Relaxed crystal structures

ZrSi2S6 (P-3m1), relaxed in r2SCAN+rVV10:
{"group": "P-3m1", "cell": {"a": 3.407, "c": 18.734}, "sites": [["Zr", "1a", 0, 0, 0], ["Si", "2c", 0, 0, 0.3457], ["S", "2d", "1/3", "2/3", 0.0833], ["S", "2d", "1/3", "2/3", 0.2772], ["S", "2d", "1/3", "2/3", 0.5857]]}

ZrSi2S6 (P21/c), relaxed in r2SCAN+rVV10:
{"group": "P2_1/c", "cell": {"a": 18.241, "b": 7.438, "c": 6.127, "beta": 88.9}, "sites": [["Zr", "4e", -0.0003, 0.1252, 0.2496], ["S", "4e", 0.08, 0.1248, 0.5823], ["S", "4e", 0.0805, 0.6247, 0.5835], ["Si", "4e", 0.2882, 0.1387, 0.5813], ["Si", "4e", 0.3734, 0.8605, 0.4235], ["S", "4e", 0.4046, 0.1155, 0.5531], ["S", "4e", 0.2568, 0.8843, 0.4505], ["S", "4e", 0.2443, 0.1367, 0.91], ["S", "4e", 0.4185, 0.8614, 0.0965]]}

ZrSi2S6 (C2/c), relaxed in r2SCAN+rVV10:
{"group": "C2/c", "cell": {"a": 11.877, "b": 10.918, "c": 6.145, "beta": 101.59}, "sites": [["Zr", "4e", 0, 0.8757, 0.25], ["Si", "8f", 0.3024, 0.0755, 0.1886], ["S", "8f", 0.1174, 0.0752, 0.1376], ["S", "8f", 0.3625, 0.2366, 0.3645], ["S", "8f", 0.3684, 0.0785, 0.8899]]}

ZrSi2S6 (C2/c), relaxed in r2SCAN+rVV10:
{"group": "C2/c", "cell": {"a": 15.323, "b": 9.111, "c": 7.453, "beta": 86.79}, "sites": [["Zr", "4e", 0, 0.0786, 0.25], ["Si", "8f", 0.1749, 0.211, 0.4195], ["S", "8f", 0.0531, 0.154, 0.5611], ["S", "8f", 0.1374, 0.2122, 0.1546], ["S", "8f", 0.2166, 0.4199, 0.5135]]}

SnSi2S6 (Ibam), no spin, relaxed in r2SCAN+rVV10:
{"group": "Ibam", "cell": {"a": 5.76, "b": 9.283, "c": 17.579}, "sites": [["Sn", "4a", 0, 0, 0.25], ["Si", "8h", 0, 0, 0.0789], ["S", "8j", 0.2033, 0.1211, 0], ["S", "16k", 0.2173, 0.1242, 0.3465]]}

SiS2 (P21/c), no spin, relaxed in r2SCAN+rVV10:
{"group": "P2_1/c", "cell": {"a": 6.191, "b": 7.815, "c": 5.843, "beta": 76.24}, "sites": [["Si", "4e", 0.3777, 0.1352, 0.617], ["S", "4e", 0.7286, 0.1065, 0.4885], ["S", "4e", 0.2479, 0.1412, 0.9903]]}

ZrSi2S6 (P21/c), relaxed in r2SCAN+rVV10:
{"group": "P2_1/c", "cell": {"a": 36.348, "b": 7.436, "c": 6.124, "beta": 89.31}, "sites": [["Zr", "4e", 0.081, 0.1248, 0.2515], ["Zr", "4e", 0.0812, 0.6254, 0.252], ["S", "4e", 0.1213, 0.1247, 0.5861], ["S", "4e", 0.1215, 0.6249, 0.5868], ["S", "4e", 0.0408, 0.8749, 0.4174], ["S", "4e", 0.0408, 0.3752, 0.4169], ["Si", "4e", 0.2257, 0.1387, 0.5896], ["Si", "4e", 0.2685, 0.8614, 0.4323], ["S", "4e", 0.2841, 0.1157, 0.5645], ["S", "4e", 0.21, 0.8845, 0.457], ["S", "4e", 0.2036, 0.1366, 0.9174], ["S", "4e", 0.291, 0.8616, 0.1055], ["Si", "4e", 0.394, 0.1382, 0.9141], ["Si", "4e", 0.4372, 0.8618, 0.7583], ["S", "4e", 0.4525, 0.1166, 0.8908], ["S", "4e", 0.3788, 0.8834, 0.7816], ["S", "4e", 0.3714, 0.1388, 0.2409], ["S", "4e", 0.4598, 0.8612, 0.4315]]}

ZrSi2S6 (P2/m), relaxed in r2SCAN+rVV10:
{"group": "P2/m", "cell": {"a": 20.364, "b": 11.076, "c": 6.303, "beta": 95.66}, "sites": [["Zr", "1a", 0, 0, 0], ["Zr", "2i", 0, 0.3335, 0], ["Zr", "1f", 0, 0.5, 0.5], ["Zr", "2k", 0, 0.1667, 0.5], ["S", "2m", 0.071, 0, 0.3576], ["S", "4o", 0.0711, 0.3335, 0.3565], ["S", "2n", 0.0718, 0.5, 0.8572], ["S", "4o", 0.0716, 0.1666, 0.8577], ["Si", "4o", 0.2869, 0.125, 0.4282], ["Si", "4o", 0.2834, 0.3749, 0.438], ["S", "2m", 0.3423, 0, 0.6319], ["S", "2m", 0.2342, 0, 0.2179], ["S", "2n", 0.3379, 0.5, 0.6443], ["S", "2n", 0.2255, 0.5, 0.2417], ["S", "4o", 0.3395, 0.2549, 0.2612], ["S", "4o", 0.2304, 0.2449, 0.6033], ["Si", "2j", 0.5, 0.125, 0], ["Si", "2j", 0.5, 0.375, 0], ["S", "2m", 0.5548, 0, 0.8297], ["S", "2n", 0.5544, 0.5, 0.8285], ["S", "4o", 0.5547, 0.25, 0.2053]]}

ZrSi2S6 (P21/c), relaxed in r2SCAN+D4:
{"group": "P2_1/c", "cell": {"a": 36.661, "b": 7.449, "c": 6.133, "beta": 89.18}, "sites": [["Zr", "4e", 0.0813, 0.1248, 0.2506], ["Zr", "4e", 0.0814, 0.6254, 0.251], ["S", "4e", 0.1211, 0.1247, 0.5846], ["S", "4e", 0.1213, 0.6249, 0.5852], ["S", "4e", 0.0415, 0.8749, 0.417], ["S", "4e", 0.0415, 0.3751, 0.4166], ["Si", "4e", 0.2262, 0.1387, 0.5867], ["Si", "4e", 0.2688, 0.8615, 0.4323], ["S", "4e", 0.2841, 0.116, 0.5621], ["S", "4e", 0.2109, 0.8842, 0.4564], ["S", "4e", 0.2042, 0.1384, 0.9137], ["S", "4e", 0.2912, 0.86, 0.1061], ["Si", "4e", 0.3943, 0.1382, 0.9123], ["Si", "4e", 0.4373, 0.8618, 0.7592], ["S", "4e", 0.4523, 0.1168, 0.8893], ["S", "4e", 0.3793, 0.8832, 0.7822], ["S", "4e", 0.3718, 0.1404, 0.2384], ["S", "4e", 0.4598, 0.8596, 0.4332]]}

ZrSi2S6 (P2/m), relaxed in r2SCAN+D4:
{"group": "P2/m", "cell": {"a": 20.581, "b": 11.077, "c": 6.318, "beta": 95.59}, "sites": [["Zr", "1a", 0, 0, 0], ["Zr", "2i", 0, 0.3335, 0], ["Zr", "1f", 0, 0.5, 0.5], ["Zr", "2k", 0, 0.1667, 0.5], ["S", "2m", 0.0702, 0, 0.3569], ["S", "4o", 0.0702, 0.3335, 0.356], ["S", "2n", 0.0708, 0.5, 0.8566], ["S", "4o", 0.0707, 0.1666, 0.857], ["Si", "4o", 0.2868, 0.125, 0.4286], ["Si", "4o", 0.2835, 0.3749, 0.4375], ["S", "2m", 0.3416, 0, 0.6311], ["S", "2m", 0.2342, 0, 0.2203], ["S", "2n", 0.3375, 0.5, 0.6425], ["S", "2n", 0.2265, 0.5, 0.2415], ["S", "4o", 0.3391, 0.2544, 0.2623], ["S", "4o", 0.2308, 0.2454, 0.6021], ["Si", "2j", 0.5, 0.125, 0], ["Si", "2j", 0.5, 0.375, 0], ["S", "2m", 0.5542, 0, 0.8302], ["S", "2n", 0.5539, 0.5, 0.8293], ["S", "4o", 0.5543, 0.25, 0.2039]]}

ZrSi2S6 (P21/c), relaxed in r2SCAN+rVV10:
{"group": "P2_1/c", "cell": {"a": 18.719, "b": 7.409, "c": 12.339, "beta": 78.7}, "sites": [["Zr", "2a", 0, 0, 0], ["Zr", "2c", 0, 0, 0.5], ["Zr", "4e", -0.0011, 0.2504, 0.2505], ["S", "4e", 0.0797, 0.0005, 0.8079], ["S", "4e", 0.0797, 0.4982, 0.8082], ["S", "4e", 0.0789, 0.2508, 0.0587], ["S", "4e", 0.0802, 0.7503, 0.0574], ["Si", "4e", 0.2875, 0.0506, 0.2423], ["Si", "4e", 0.2863, 0.2253, 0.4987], ["Si", "4e", 0.3749, 0.7757, 0.2906], ["Si", "4e", 0.3735, 0.9499, 0.5471], ["S", "4e", 0.4033, 1.0271, 0.2097], ["S", "4e", 0.4019, 0.2092, 0.4761], ["S", "4e", 0.2589, 0.7916, 0.3139], ["S", "4e", 0.2576, -0.0261, 0.58], ["S", "4e", 0.2404, 0.05, 0.0969], ["S", "4e", 0.2464, 0.2729, 0.3486], ["S", "4e", 0.4156, 0.7289, 0.4401], ["S", "4e", 0.4219, 0.5528, 0.1914]]}

ZrSi2S6 (C2/c), relaxed in r2SCAN+rVV10:
{"group": "C2/c", "cell": {"a": 36.663, "b": 7.44, "c": 6.125, "beta": 97.24}, "sites": [["Zr", "4e", 0, 0.1242, 0.25], ["Zr", "4e", 0, 0.6254, 0.25], ["Si", "8f", 0.1445, 0.3887, 0.5108], ["Si", "8f", 0.1872, 0.1114, 0.6971], ["S", "8f", 0.0404, 0.125, 0.9428], ["S", "8f", 0.0401, 0.3745, 0.4428], ["S", "8f", 0.1224, 0.3868, 0.168], ["S", "8f", 0.1288, 0.1346, 0.6325], ["S", "8f", 0.2029, 0.3656, 0.5759], ["S", "8f", 0.2097, 0.1116, 0.0393]]}
